Relaxed crystal structures

Dy2Sn2O7 (Fd-3m), relaxed in HSE06:
{"group": "Fd-3m", "origin": 2, "cell": {"a": 10.373}, "sites": [["Dy", "16c", 0, 0, 0], ["Sn", "16d", 0.5, 0.5, 0.5], ["O", "8a", 0.125, 0.125, 0.125], ["O", "48f", 0.4125, 0.125, 0.125]]}

Bi2Pt2O7 (Fd-3m), relaxed in HSE06:
{"group": "Fd-3m", "origin": 2, "cell": {"a": 10.373}, "sites": [["Bi", "16c", 0, 0, 0], ["Pt", "16d", 0.5, 0.5, 0.5], ["O", "8a", 0.125, 0.125, 0.125], ["O", "48f", 0.4191, 0.125, 0.125]]}

Sc2Si2O7 (Fd-3m), relaxed in HSE06:
{"group": "Fd-3m", "origin": 2, "cell": {"a": 9.269}, "sites": [["Sc", "16c", 0, 0, 0], ["Si", "16d", 0.5, 0.5, 0.5], ["O", "8a", 0.125, 0.125, 0.125], ["O", "48f", 0.4258, 0.125, 0.125]]}

Sm2Zr2O7 (Fd-3m), relaxed in HSE06:
{"group": "Fd-3m", "origin": 2, "cell": {"a": 10.601}, "sites": [["Sm", "16c", 0, 0, 0], ["Zr", "16d", 0.5, 0.5, 0.5], ["O", "8a", 0.125, 0.125, 0.125], ["O", "48f", 0.4139, 0.125, 0.125]]}

Y2Si2O7 (Fd-3m), relaxed in HSE06:
{"group": "Fd-3m", "origin": 2, "cell": {"a": 9.592}, "sites": [["Y", "16c", 0, 0, 0], ["Si", "16d", 0.5, 0.5, 0.5], ["O", "8a", 0.125, 0.125, 0.125], ["O", "48f", 0.4304, 0.125, 0.125]]}
